Relaxed structures from a DFT study of randomly placed H atoms on C sites in WC (P-6m2); 5.9 per 100 lattice sites, or 12% of the C sites

They can include metastable forms, forms that only their symmetry keeps from distorting, and reference structures, such as a clean host or a free molecule. Many lattices were held, and may come from another functional. Learned potentials proposed many of the starting structures, and made any amorphous part.

A periodic cell (90 C, 12 H and 102 W atoms), relaxed in PBEsol with the lattice free:
204
Lattice="8.6658 0.0069 -8.515 5.7658 9.9841 5.657 7.2241 -7.5194 8.5237" pbc="T T T"
W 8.659 -0.001 -5.693
W 10.127 2.495 -5.705
H 11.806 -3.436 -4.371
H 9.892 -0.737 -4.268
C 8.679 1.643 -4.269
C 11.598 1.664 -4.318
C 10.132 4.149 -4.268
C 7.24 -0.826 -4.24
W 11.688 -0.198 -3.168
W 7.232 2.485 -2.854
W 10.15 2.453 -2.887
W 8.669 4.979 -2.859
W 12.968 7.488 -2.889
W 12.959 -2.573 -2.773
W 5.778 -0.013 -2.842
W 8.679 -0.017 -2.831
W 13.01 2.483 -2.843
W 11.559 4.984 -2.825
W 14.418 9.973 -2.84
W 10.054 -2.454 -2.668
H 10.397 -0.57 -1.857
H 14.158 6.662 -1.562
C 12.962 -0.835 -1.454
C 11.519 -3.352 -1.37
C 8.63 -3.343 -1.352
C 14.435 -3.343 -1.391
C 4.3 -0.844 -1.423
C 7.234 -0.849 -1.405
C 8.704 1.628 -1.425
C 5.787 1.655 -1.433
C 14.44 1.672 -1.419
H 11.612 1.916 -1.415
C 7.224 4.149 -1.428
C 10.119 4.126 -1.439
C 13.028 4.164 -1.426
C 11.565 6.66 -1.423
C 12.983 9.133 -1.431
W 11.54 -5.023 0.031
W 14.436 -5.018 0.016
W 7.187 -2.526 0.015
W 12.979 -2.513 0.019
W 15.883 -2.514 0.01
W 2.873 -0.023 -0.004
W 5.776 -0.019 -0.016
W 8.662 -0.028 0.029
W 11.537 -0.031 -0.025
W 14.424 -0.008 -0.005
W 4.344 2.502 -0.035
W 7.229 2.477 -0.036
W 10.093 2.48 0.009
W 13.014 2.497 0.003
W 15.895 2.508 0.005
W 8.672 4.986 -0.045
W 11.566 4.981 -0.01
W 14.471 5.026 0.029
W 10.105 7.483 -0.025
W 13.025 7.485 0.015
W 11.544 9.977 -0.018
W 10.085 -2.555 0.077
W 15.998 7.573 0.126
C 12.991 -5.86 1.433
C 15.878 -5.86 1.417
C 11.541 -3.359 1.447
C 17.335 -3.351 1.414
C 14.434 -3.349 1.427
C 1.425 -0.86 1.435
C 7.21 -0.855 1.428
C 10.107 -0.86 1.408
C 4.354 -0.835 1.4
C 12.973 -0.841 1.402
C 15.875 -0.847 1.415
C 8.646 1.647 1.406
C 11.548 1.635 1.377
C 2.906 1.688 1.361
C 5.802 1.661 1.399
C 14.443 1.663 1.409
C 17.324 1.651 1.416
C 4.366 4.167 1.403
C 10.078 4.16 1.413
C 13.011 4.164 1.409
C 15.889 4.176 1.426
C 8.639 6.627 1.399
C 11.563 6.657 1.402
C 10.103 9.147 1.401
C 8.609 -3.356 1.452
H 7.264 3.913 1.463
C 14.499 6.693 1.453
H 5.781 -3.237 1.553
W 2.903 0.048 2.715
W 8.641 -5.014 2.85
W 14.445 -5.025 2.844
W 12.992 -2.519 2.844
W 15.889 -2.524 2.839
W 5.779 0.001 2.821
W 8.665 -0.014 2.849
W 11.544 -0.013 2.833
W 14.432 -0.016 2.833
W 17.324 -0.025 2.834
W 4.367 2.489 2.782
W 10.095 2.48 2.802
W 12.98 2.489 2.826
W 15.874 2.485 2.84
W 18.762 2.483 2.836
W 5.795 5.002 2.825
W 8.646 5.004 2.83
W 11.548 4.991 2.803
W 7.215 7.485 2.804
W 10.09 7.477 2.82
W 12.988 7.479 2.847
W 11.549 -5.025 2.851
W 4.334 -2.463 2.86
W 7.201 -2.495 2.897
W 10.096 -2.517 2.859
W 7.227 2.478 2.858
W 14.436 4.996 2.85
W 17.304 4.99 2.871
H 7.106 9.281 4.136
C 12.987 -0.851 4.248
C 18.771 -0.887 4.242
C 14.425 1.646 4.246
C 17.321 1.639 4.248
C 20.222 1.647 4.239
C 11.523 1.656 4.243
C 12.962 4.148 4.245
C 7.213 4.164 4.244
C 10.105 -5.855 4.26
C 13.005 -5.862 4.264
C 11.55 -3.354 4.263
C 14.447 -3.363 4.256
C 5.739 -3.313 4.291
C 8.652 -3.346 4.277
C 15.881 -0.862 4.252
H 4.641 -0.801 4.297
C 7.212 -0.826 4.278
C 10.103 -0.844 4.257
C 5.781 1.662 4.256
C 8.682 1.669 4.255
H 10.04 4.064 4.258
C 15.861 4.144 4.263
C 18.75 4.136 4.258
H 4.192 4.164 4.299
C 11.51 6.604 4.27
C 5.777 6.658 4.257
C 8.624 6.679 4.259
W 10.067 7.474 5.648
W 5.763 -5.011 5.704
W 8.658 -5.031 5.685
W 11.554 -5.029 5.672
W 7.206 -2.506 5.701
W 10.103 -2.521 5.681
W 13.001 -2.529 5.667
W 5.791 0.007 5.709
W 8.667 -0.006 5.684
W 11.548 -0.023 5.672
W 14.436 -0.029 5.664
W 17.327 -0.033 5.666
W 7.236 2.513 5.682
W 10.118 2.493 5.668
W 12.977 2.477 5.668
W 15.869 2.466 5.67
W 18.763 2.464 5.67
W 11.453 4.883 5.653
W 5.78 4.993 5.667
W 8.617 5.038 5.683
W 14.4 4.966 5.685
W 7.193 7.457 5.726
C 7.215 -5.875 7.102
C 10.104 -5.878 7.091
C 8.659 -3.356 7.098
C 11.551 -3.354 7.084
C 10.105 -0.852 7.093
C 12.986 -0.86 7.086
C 15.89 -0.872 7.087
C 7.221 -0.845 7.109
C 14.42 1.638 7.085
C 17.318 1.631 7.089
C 8.674 1.681 7.097
C 11.526 1.652 7.089
C 15.857 4.13 7.095
C 7.23 4.202 7.103
C 12.931 4.156 7.088
C 8.631 6.668 7.128
H 10.249 4.116 7.203
W 8.661 -5.031 8.501
W 10.112 -2.527 8.506
W 12.995 -2.521 8.479
W 8.659 -0.015 8.514
W 11.548 -0.028 8.502
W 14.436 -0.037 8.498
W 10.104 2.489 8.538
W 12.975 2.474 8.503
W 15.868 2.461 8.498
W 8.656 5.016 8.519
W 11.555 5.007 8.542
C 10.105 -0.866 9.927
C 13.015 -0.887 9.92
C 11.532 1.632 9.924
C 14.422 1.632 9.924
C 12.967 4.144 9.928
C 10.087 4.167 9.926
W 10.121 -2.533 11.318
W 11.56 -0.037 11.338
W 12.974 2.474 11.317
W 15.877 2.458 11.302

A periodic cell (90 C, 12 H and 102 W atoms), relaxed in PBEsol with the lattice free:
204
Lattice="-5.7786 10.0185 -2.8423 -5.7663 0.0015 11.3493 10.0977 7.5037 5.679" pbc="T T T"
C -4.349 9.19 -1.434
W -4.334 7.533 -0.056
W -1.45 2.499 0.001
W -2.888 4.999 -0.018
W -1.484 7.551 -0.006
W -5.782 10.021 -0.037
W -2.887 10.024 -0.035
W -1.455 12.522 0.025
C -0.002 1.669 1.41
C -1.459 4.17 1.412
C 1.455 4.178 1.413
H -2.845 6.371 1.437
C -0.045 6.689 1.392
C -7.185 9.195 1.422
C -1.495 9.183 1.412
C 1.438 9.175 1.419
C -2.899 11.661 1.424
C -0.027 11.668 1.426
H -4.458 9.166 1.471
C 1.433 14.172 1.452
W -1.445 2.503 2.834
W 1.448 2.501 2.823
W -0.019 5.011 2.801
W -1.46 7.535 2.817
W 1.397 7.509 2.815
W -0.014 10.014 2.837
W 2.879 10.002 2.836
W -1.446 12.511 2.823
W 1.438 12.486 2.828
W 4.323 12.518 2.833
W 2.886 15.016 2.823
W -2.88 4.998 2.854
W 2.864 5.03 2.863
W -4.323 7.544 2.877
W 4.287 7.481 2.854
W -5.767 10.032 2.863
W -2.875 10.017 2.855
C 0.005 1.656 4.246
C 1.399 4.198 4.246
H 0.008 6.587 4.248
C -5.76 6.698 4.249
C -2.867 6.686 4.245
C 5.759 6.664 4.233
C 2.88 11.689 4.248
C -2.883 1.672 4.253
C -4.333 4.178 4.258
C -1.434 4.183 4.255
C 4.307 4.163 4.279
C 2.82 6.68 4.251
C -7.211 9.206 4.253
C -4.311 9.207 4.263
C -1.428 9.166 4.257
C 1.418 9.153 4.252
C 4.305 9.162 4.264
C 7.2 9.167 4.265
H -2.754 11.506 4.279
C -5.748 11.709 4.256
C -0.017 11.705 4.267
C 5.765 11.665 4.254
H -0.904 14.103 4.312
C 4.302 14.199 4.253
H 1.223 14.439 4.293
C 2.862 16.676 4.251
W 1.432 2.518 5.637
W -7.203 7.537 5.65
W -2.882 0.009 5.673
W -4.329 2.511 5.669
W -1.437 2.507 5.668
W -5.783 5.022 5.667
W -2.884 5.02 5.669
W -0.013 5.015 5.698
W 2.839 5.005 5.653
W 5.746 5.02 5.696
W -4.33 7.526 5.677
W -1.451 7.518 5.704
W 1.43 7.516 5.707
W 4.314 7.5 5.679
W 7.205 7.496 5.682
W -8.663 10.018 5.662
W -5.761 10.035 5.677
W -2.869 10.017 5.703
W -0.01 10.005 5.652
W 2.87 10.016 5.671
W 5.759 10.005 5.68
W -4.322 12.542 5.69
W -1.422 12.515 5.718
W 1.455 12.526 5.664
W 4.329 12.527 5.679
W 0.004 15.039 5.701
W 2.901 15.027 5.702
H 0.018 11.654 7.024
C -2.881 1.675 7.091
C -4.334 4.176 7.081
C -1.448 4.18 7.092
C 1.456 4.151 7.094
C -5.802 6.689 7.091
C -2.895 6.698 7.093
C -0.009 6.68 7.101
C 2.883 6.651 7.096
C 5.76 6.657 7.1
C -10.093 9.17 7.085
C -7.223 9.178 7.083
C -4.321 9.188 7.095
C -1.438 9.195 7.099
C 1.426 9.195 7.103
C 4.318 9.17 7.096
C 7.204 9.164 7.093
C -5.777 11.694 7.09
C -2.875 11.697 7.098
C 2.871 11.697 7.096
C 5.777 11.693 7.092
C -1.457 14.178 7.09
C 1.446 14.179 7.093
C 4.386 14.224 7.095
W -4.327 2.511 8.5
W -1.438 2.515 8.502
W -5.793 4.997 8.482
W -2.903 5.021 8.503
W -0.011 5.015 8.506
W 2.867 4.987 8.527
W -7.222 7.529 8.507
W -4.347 7.531 8.485
W -1.45 7.513 8.515
W 1.435 7.508 8.514
W 4.318 7.5 8.513
W 7.213 7.502 8.521
W -8.658 10.023 8.494
W -5.772 10.022 8.511
W -2.885 10.026 8.525
W -0.009 10.011 8.539
W 2.872 10.021 8.506
W 5.763 10.011 8.512
W -4.342 12.523 8.522
W -1.468 12.538 8.535
W 1.453 12.533 8.527
W 4.339 12.533 8.511
W -0.014 15.025 8.517
W 2.892 15.034 8.511
C -5.761 1.67 9.927
C -2.881 1.673 9.924
C -7.213 4.166 9.926
C -4.357 4.193 9.92
C -1.453 4.185 9.928
C 1.433 4.172 9.932
H -5.85 6.392 9.896
C -8.652 6.681 9.921
C -2.946 6.697 9.924
C -0.014 6.676 9.948
C 2.874 6.667 9.945
C 5.772 6.684 9.947
C -7.203 9.184 9.93
C -4.347 9.173 9.929
C -1.454 9.174 9.927
C 1.425 9.18 9.925
C 4.326 9.178 9.925
C -8.635 11.71 9.921
C -5.79 11.707 9.93
C -2.9 11.695 9.939
C -0.009 11.685 9.916
C 2.882 11.691 9.927
C -4.367 14.22 9.938
C -1.489 14.22 9.936
C 1.441 14.198 9.945
C -0.041 16.702 9.922
W -4.317 2.513 11.338
W -1.439 2.517 11.323
W -2.91 5.038 11.306
W 0.008 4.996 11.316
W 2.86 4.99 11.338
W -1.483 7.494 11.329
W 1.449 7.528 11.329
W 4.327 7.521 11.328
W -5.778 10.015 11.342
W -1.441 12.521 11.349
W 1.433 12.509 11.337
W -0.026 15.04 11.322
W -5.789 5.001 11.351
W -4.355 7.528 11.367
W -2.894 10.013 11.357
W -0.01 10.004 11.359
W 2.881 10.006 11.351
W -4.345 12.517 11.35
W -2.919 14.995 11.387
H -1.255 4.18 12.738
H 2.888 6.938 12.73
C -2.886 6.682 12.765
H 0.486 6.735 12.776
C -1.442 9.144 12.768
C 1.442 9.155 12.768
C 4.319 9.169 12.766
C -2.89 11.674 12.768
C 0.006 11.676 12.771
C 2.865 11.675 12.76
H 1.418 13.93 12.821
C -1.422 14.191 12.773
W 1.467 7.517 14.207
W 4.325 7.512 14.209
W -0.01 9.993 14.191
W 2.881 10 14.19
W 1.439 12.492 14.204
W 0.009 15.028 14.197
W 0.009 4.969 14.25
C 2.891 6.663 15.602
W 4.329 7.503 17.022

A periodic cell (90 C, 12 H and 102 W atoms), relaxed in PBEsol with the lattice free:
204
Lattice="-7.2314 7.5065 5.6849 -10.1021 -7.4854 -2.8425 1.4516 -7.4927 11.3584" pbc="T T T"
C -10.106 -5.82 -1.434
W -10.093 -7.488 -0.004
W -11.542 -5.014 -0.005
W -8.666 -4.982 -0.038
W -5.781 -5.006 -0.009
W -7.238 -2.5 0.015
W -4.339 -2.516 0.017
C -8.644 -8.305 1.415
C -10.101 -5.827 1.419
H -7.316 -5.763 1.372
C -11.57 -3.367 1.407
C -5.79 -3.351 1.415
C -14.461 -3.333 1.428
C -8.665 -3.346 1.415
C -2.903 -3.33 1.437
C -1.451 -0.851 1.418
C -10.109 -0.846 1.423
C -7.226 -0.839 1.407
C -4.335 -0.841 1.415
W -8.659 -9.978 2.841
W -10.099 -7.484 2.834
W -12.991 -2.493 2.847
W -10.126 -2.515 2.811
W -7.222 -2.5 2.846
W -4.336 -2.486 2.826
W -1.458 -2.481 2.831
W -14.44 0.018 2.832
W -11.548 0.006 2.808
W -8.66 -0.003 2.804
W -5.772 0.014 2.842
W -2.881 -0.002 2.802
W -7.214 2.485 2.816
W -4.337 2.512 2.816
W -7.209 -7.472 2.869
W -11.546 -4.995 2.868
W -8.657 -4.993 2.869
W -5.745 -4.982 2.875
C -14.431 1.708 4.248
H -7.14 4.02 4.234
C -10.097 -10.83 4.259
C -11.557 -8.328 4.265
C -8.633 -8.323 4.253
C -5.763 -8.32 4.255
C -12.999 -5.811 4.266
C -10.102 -5.816 4.261
C -7.206 -5.809 4.264
C -4.297 -5.81 4.263
C -14.443 -3.295 4.266
C -11.533 -3.307 4.264
C -8.681 -3.299 4.257
C -5.742 -3.311 4.27
H -2.843 -3.149 4.301
H -0.042 -3.124 4.305
C -15.867 -0.82 4.257
C -12.977 -0.816 4.259
C -7.239 -0.808 4.26
C -4.315 -0.81 4.258
C -1.459 -0.828 4.261
H -9.797 0.104 4.268
C -11.546 1.692 4.258
H -8.31 1.705 4.28
C -5.77 1.69 4.264
H -3.049 1.759 4.288
C -10.13 4.144 4.266
W -8.636 -9.983 5.635
W -14.435 0.034 5.642
W -10.101 -7.499 5.689
W -7.207 -7.485 5.685
W -4.317 -7.505 5.662
W -14.451 -4.975 5.694
W -11.556 -4.99 5.681
W -8.657 -4.988 5.679
W -5.753 -4.989 5.687
W -2.855 -5.039 5.707
W -15.889 -2.468 5.677
W -12.997 -2.472 5.684
W -10.116 -2.494 5.69
W -7.224 -2.488 5.678
W -4.316 -2.484 5.702
W -1.441 -2.48 5.703
W -11.559 0.022 5.711
W -8.649 0.019 5.7
W -5.768 0.015 5.686
W -2.889 0.001 5.717
W -10.143 2.517 5.71
W -7.207 2.51 5.706
W -4.343 2.515 5.715
W -8.694 4.98 5.719
W -5.784 4.994 5.709
W -7.226 7.475 5.668
C -8.66 -13.328 7.093
C -7.226 -10.812 7.076
C -11.552 -8.341 7.097
C -8.659 -8.349 7.083
C -5.751 -8.325 7.092
C -4.309 -5.863 7.105
C -1.428 -5.888 7.103
C -13.001 -5.814 7.104
C -10.104 -5.835 7.093
C -7.213 -5.832 7.097
C -14.467 -3.3 7.099
C -11.563 -3.319 7.095
C -8.668 -3.328 7.109
C -5.773 -3.326 7.092
C -2.876 -3.335 7.092
C -13.02 -0.782 7.101
C -10.118 -0.825 7.085
C -7.21 -0.835 7.114
C -4.333 -0.831 7.105
C -11.592 1.679 7.111
C -8.67 1.659 7.094
C -5.792 1.673 7.111
C -7.24 4.171 7.125
H -2.838 -8.281 7.168
H -10.229 -10.837 7.309
W -10.073 -12.516 8.516
W -7.206 -12.482 8.497
W -11.582 -9.967 8.54
W -8.679 -10.026 8.474
W -5.778 -9.985 8.488
W -13 -7.48 8.522
W -10.106 -7.51 8.517
W -7.222 -7.503 8.512
W -4.337 -7.505 8.55
W -1.429 -7.522 8.546
W -14.451 -4.976 8.514
W -11.548 -4.985 8.515
W -8.669 -5.004 8.488
W -5.776 -4.996 8.517
W -2.87 -5.012 8.522
W 0.017 -5.023 8.5
W -13.001 -2.476 8.514
W -10.124 -2.489 8.495
W -7.209 -2.495 8.504
W -4.324 -2.503 8.522
W -1.443 -2.5 8.516
W -11.556 0.011 8.529
W -8.666 -0.013 8.519
W -5.775 0.003 8.535
W -2.892 0.006 8.536
W -10.093 2.486 8.511
W -7.247 2.489 8.511
C -7.237 -10.807 9.917
H -4.548 -10.664 9.934
C -8.672 -8.371 9.923
C -2.89 -8.363 9.937
C -11.556 -8.321 9.942
C -5.789 -8.34 9.935
C -13.001 -5.812 9.933
C -10.097 -5.818 9.932
C -7.236 -5.822 9.928
C -4.331 -5.83 9.945
C -1.408 -5.834 9.936
C -14.429 -3.299 9.93
C -11.534 -3.318 9.924
C -5.789 -3.326 9.935
C -2.872 -3.329 9.938
C -10.102 -0.852 9.944
C -7.223 -0.842 9.938
C -4.335 -0.835 9.941
C -8.658 1.679 9.941
C -5.808 1.685 9.943
H -10.35 -10.641 9.961
H -8.481 -3.209 10.009
W -10.103 -7.507 11.347
W -7.225 -7.5 11.342
W -1.436 -7.507 11.349
W -14.444 -4.981 11.346
W -11.547 -4.981 11.345
W -2.865 -4.998 11.35
W -12.987 -2.484 11.349
W -8.655 -0.019 11.338
W -11.569 -9.981 11.381
W -8.667 -10.014 11.374
W -12.999 -7.482 11.355
W -4.327 -7.508 11.354
W -8.669 -5.005 11.363
W -5.787 -4.996 11.352
W -10.109 -2.51 11.351
W -7.203 -2.488 11.376
W -4.339 -2.502 11.355
W -5.782 -0.001 11.362
W -7.243 2.486 11.387
C -14.438 -8.348 12.782
C -11.555 -8.314 12.783
C -12.989 -5.816 12.765
C -10.115 -5.831 12.77
C -7.229 -5.829 12.787
C -4.327 -5.823 12.763
C -1.423 -5.822 12.777
C -11.549 -3.308 12.783
C -8.682 -3.312 12.759
C -5.776 -3.334 12.789
C -2.885 -3.321 12.781
C -7.243 -0.839 12.788
C -4.335 -0.836 12.78
C -5.791 1.65 12.782
W -11.544 -4.987 14.173
W -8.688 -4.975 14.168
W -10.118 -2.492 14.186
W -7.243 -2.521 14.178
W -4.334 -2.506 14.176
W -5.779 -0.02 14.198
C -7.213 -0.874 15.627

A periodic cell (90 C, 12 H and 102 W atoms), relaxed in PBEsol with the lattice free:
204
Lattice="-7.2337 7.5145 5.6795 -10.0994 -7.4834 -2.8455 1.4614 -7.4997 11.3583" pbc="T T T"
C -10.1 -5.832 -1.434
W -10.087 -7.5 -0.001
W -11.531 -5.022 0
W -8.655 -4.995 -0.037
W -5.776 -5.023 -0.004
W -7.232 -2.507 0.014
W -4.335 -2.523 0.013
H -7.286 -5.792 1.264
C -8.642 -8.324 1.419
C -10.091 -5.837 1.422
C -11.56 -3.373 1.409
C -8.656 -3.365 1.423
C -5.782 -3.364 1.411
C -14.45 -3.336 1.419
C -2.9 -3.346 1.433
C -10.113 -0.856 1.418
C -1.451 -0.859 1.421
C -7.215 -0.839 1.41
C -4.33 -0.848 1.416
W -10.093 -7.493 2.837
W -12.98 -2.499 2.842
W -10.102 -2.514 2.81
W -7.209 -2.516 2.845
W -4.327 -2.495 2.824
W -1.459 -2.489 2.831
W -8.674 -0.054 2.806
W -14.435 0.009 2.829
W -11.55 0.006 2.805
W -5.77 0.008 2.842
W -2.878 -0.002 2.8
W -7.207 2.499 2.812
W -4.337 2.506 2.806
W -8.658 -9.997 2.851
W -7.206 -7.49 2.876
W -11.534 -4.997 2.871
W -8.645 -5.008 2.873
W -5.741 -4.997 2.879
H -7.119 4.19 4.133
C -14.424 1.697 4.246
H -3.029 1.733 4.224
C -10.102 -10.839 4.269
C -11.552 -8.326 4.259
C -8.635 -8.343 4.26
C -5.761 -8.338 4.259
C -12.993 -5.811 4.259
C -10.094 -5.822 4.263
C -7.2 -5.828 4.267
C -4.293 -5.827 4.264
C -14.438 -3.301 4.261
C -11.517 -3.307 4.263
C -8.669 -3.315 4.261
C -5.732 -3.326 4.269
H -0.105 -3.108 4.276
H -2.851 -2.997 4.296
C -15.864 -0.828 4.254
C -12.968 -0.824 4.258
C -7.243 -0.831 4.258
C -4.312 -0.812 4.256
C -1.459 -0.83 4.263
H -9.347 0.881 4.254
C -11.548 1.676 4.255
C -5.781 1.692 4.26
H -8.372 2.463 4.261
C -10.132 4.155 4.256
W -14.431 0.022 5.641
W -8.633 -10.019 5.654
W -10.096 -7.509 5.688
W -7.206 -7.506 5.691
W -4.312 -7.521 5.665
W -2.853 -5.056 5.707
W -14.446 -4.976 5.689
W -11.548 -4.993 5.681
W -8.649 -5.003 5.683
W -5.75 -5.005 5.691
W -15.885 -2.476 5.671
W -12.988 -2.479 5.683
W -10.096 -2.497 5.696
W -7.211 -2.506 5.681
W -4.311 -2.493 5.698
W -1.441 -2.488 5.711
W -11.562 0.023 5.714
W -8.672 -0.045 5.696
W -5.769 0.007 5.678
W -2.888 0.003 5.714
W -10.126 2.505 5.694
W -7.2 2.522 5.702
W -4.338 2.507 5.711
W -8.694 4.985 5.714
W -5.783 4.988 5.703
W -7.225 7.471 5.666
C -8.641 -13.347 7.098
C -7.209 -10.833 7.091
H -10.488 -10.552 7.13
C -8.662 -8.379 7.093
C -11.563 -8.319 7.086
C -5.746 -8.341 7.096
C -7.209 -5.85 7.102
C -4.308 -5.874 7.106
C -1.432 -5.898 7.101
C -12.999 -5.817 7.099
C -10.098 -5.849 7.093
C -2.879 -3.352 7.084
C -14.465 -3.306 7.099
C -11.557 -3.327 7.093
C -8.663 -3.346 7.109
C -5.77 -3.34 7.095
C -13.019 -0.791 7.1
C -10.124 -0.834 7.093
C -7.204 -0.837 7.105
C -4.333 -0.838 7.096
C -8.666 1.64 7.075
C -11.587 1.674 7.105
C -5.787 1.663 7.109
C -7.238 4.168 7.122
H -2.894 -8.227 7.213
W -10.033 -12.51 8.511
W -7.18 -12.507 8.501
W -8.666 -10.074 8.5
W -11.611 -9.952 8.499
W -5.757 -10.001 8.491
W -13.001 -7.48 8.517
W -10.101 -7.526 8.516
W -7.217 -7.525 8.516
W -1.421 -7.526 8.549
W -14.449 -4.981 8.512
W -11.543 -4.997 8.512
W -8.665 -5.022 8.494
W -5.774 -5.009 8.52
W -2.867 -5.022 8.52
W 0.036 -5.037 8.502
W -12.999 -2.486 8.514
W -10.123 -2.499 8.495
W -7.211 -2.499 8.506
W -4.331 -2.511 8.517
W -1.473 -2.496 8.523
W -11.558 0.003 8.526
W -8.667 -0.02 8.514
W -5.773 0 8.527
W -2.895 0.006 8.53
W -10.088 2.473 8.5
W -7.246 2.482 8.501
W -4.329 -7.514 8.551
H -10.387 -10.612 9.833
C -7.212 -10.829 9.923
H -4.497 -10.66 9.936
C -8.669 -8.391 9.933
C -5.775 -8.355 9.937
C -2.878 -8.372 9.937
C -11.553 -8.331 9.939
C -12.998 -5.821 9.932
C -10.093 -5.837 9.932
C -7.231 -5.839 9.931
C -4.323 -5.84 9.945
C -1.393 -5.831 9.936
C -14.429 -3.305 9.935
C -11.533 -3.331 9.92
C -5.79 -3.334 9.934
C -2.899 -3.341 9.929
C -10.102 -0.859 9.938
C -7.221 -0.842 9.936
C -4.337 -0.838 9.936
C -8.66 1.676 9.936
C -5.806 1.68 9.94
H -8.462 -3.149 9.979
W -10.097 -7.524 11.345
W -7.216 -7.519 11.345
W -1.422 -7.512 11.349
W -14.433 -4.992 11.346
W -11.54 -4.995 11.342
W -2.855 -5.007 11.346
W -12.98 -2.493 11.348
W -10.095 -2.53 11.336
W -8.657 -0.025 11.332
W -11.549 -9.998 11.362
W -8.65 -10.035 11.379
W -12.991 -7.494 11.352
W -4.313 -7.52 11.357
W -8.662 -5.03 11.365
W -5.779 -5.008 11.351
W -7.202 -2.491 11.369
W -4.345 -2.508 11.352
W -5.781 -0.005 11.356
W -7.244 2.485 11.385
C -14.429 -8.356 12.777
C -11.544 -8.335 12.777
C -7.215 -5.853 12.796
C -12.973 -5.831 12.764
C -10.107 -5.846 12.773
C -4.317 -5.839 12.754
C -1.404 -5.824 12.773
C -11.537 -3.315 12.775
C -8.675 -3.329 12.753
C -5.771 -3.342 12.782
C -2.879 -3.335 12.775
C -7.243 -0.84 12.782
C -4.335 -0.842 12.778
C -5.79 1.642 12.781
W -11.529 -4.998 14.171
W -8.666 -4.992 14.172
W -10.106 -2.493 14.174
W -7.237 -2.517 14.167
W -4.325 -2.514 14.17
W -5.773 -0.028 14.194
C -7.208 -0.872 15.624
